Relaxed crystal structures

ErAl3Ge3 (R-3), relaxed in r2SCAN:
{"group": "R-3", "cell": {"a": 7.149, "c": 20.413}, "sites": [["Er", "6c", 0, 0, 0.1662], ["Al", "18f", 0.0028, 0.3335, 0.6222], ["Ge", "18f", 0.0018, 0.3322, 0.4179]]}

MnAlGe (P4mm), relaxed in r2SCAN:
{"group": "P4mm", "cell": {"a": 2.776, "c": 5.915}, "sites": [["Mn", "1a", 0, 0, 0], ["Al", "1b", 0.5, 0.5, 0.2844], ["Ge", "1b", 0.5, 0.5, 0.7105]]}

RuAl3Ge2 (Pbcn), relaxed in r2SCAN:
{"group": "Pbcn", "cell": {"a": 6.366, "b": 6.311, "c": 9.735}, "sites": [["Ru", "4c", 0, -0.007, 0.25], ["Al", "4a", 0, 0, 0], ["Al", "8d", 0.1515, 0.6445, 0.148], ["Ge", "8d", 0.8501, 0.3486, 0.1391]]}

TiAl2Ge (Cmcm), relaxed in r2SCAN:
{"group": "Cmcm", "cell": {"a": 3.758, "b": 17.936, "c": 3.804}, "sites": [["Ti", "4c", 0, 0.8166, 0.25], ["Al", "4c", 0, 0.0613, 0.25], ["Al", "4c", 0, 0.4428, 0.25], ["Ge", "4c", 0, 0.6737, 0.25]]}

TiAl2Ge (I4/mmm), relaxed in LDA:
{"group": "I4/mmm", "cell": {"a": 3.72, "c": 8.643}, "sites": [["Ti", "2a", 0, 0, 0], ["Al", "4d", 0, 0.5, 0.25], ["Ge", "2b", 0, 0, 0.5]]}

VAl2Ge (I4/mmm), relaxed in r2SCAN:
{"group": "I4/mmm", "cell": {"a": 3.76, "c": 8.375}, "sites": [["V", "2a", 0, 0, 0], ["Al", "4d", 0, 0.5, 0.25], ["Ge", "2b", 0, 0, 0.5]]}

ErNiAl4Ge2 (R-3m), relaxed in LDA:
{"group": "R-3m", "cell": {"a": 4.013, "c": 30.082}, "sites": [["Er", "3b", 0, 0, 0.5], ["Ni", "3a", 0, 0, 0], ["Al", "6c", 0, 0, 0.0783], ["Al", "6c", 0, 0, 0.3106], ["Ge", "6c", 0, 0, 0.2215]]}

TiGaAlGe (P4/nmm), relaxed in LDA:
{"group": "P4/nmm", "origin": 2, "cell": {"a": 3.705, "c": 8.664}, "sites": [["Ti", "2c", 0.25, 0.25, 0.2536], ["Al", "2a", 0.75, 0.25, 0], ["Ga", "2b", 0.75, 0.25, 0.5], ["Ge", "2c", 0.25, 0.25, 0.7642]]}

TiAl2Ge (I-4m2), relaxed in LDA:
{"group": "I-4m2", "cell": {"a": 3.762, "c": 8.351}, "sites": [["Ti", "2a", 0, 0, 0], ["Al", "2b", 0, 0, 0.5], ["Al", "2c", 0, 0.5, 0.25], ["Ge", "2d", 0, 0.5, 0.75]]}

WReAl2Ge2 (P4mm), relaxed in LDA:
{"group": "P4mm", "cell": {"a": 3.216, "c": 8.243}, "sites": [["Re", "1a", 0, 0, 0], ["W", "1b", 0.5, 0.5, 0.501], ["Al", "1a", 0, 0, 0.326], ["Al", "1b", 0.5, 0.5, 0.8325], ["Ge", "1a", 0, 0, 0.6607], ["Ge", "1b", 0.5, 0.5, 0.1555]]}

Ti4VAl10Ge5 (I4/m), relaxed in r2SCAN:
{"group": "I4/m", "cell": {"a": 8.415, "c": 8.661}, "sites": [["V", "2a", 0, 0, 0], ["Ti", "8h", 0.4008, 0.7989, 0], ["Ge", "2b", 0, 0, 0.5], ["Ge", "8h", 0.9007, 0.2987, 0], ["Al", "4d", 0, 0.5, 0.25], ["Al", "16i", 0.1996, 0.9, 0.2484]]}

TiAl2Ge (P42/mmc), relaxed in r2SCAN:
{"group": "P4_2/mmc", "cell": {"a": 3.808, "c": 8.451}, "sites": [["Ti", "2c", 0, 0.5, 0], ["Al", "2d", 0, 0.5, 0.5], ["Al", "2f", 0.5, 0.5, 0.25], ["Ge", "2e", 0, 0, 0.25]]}
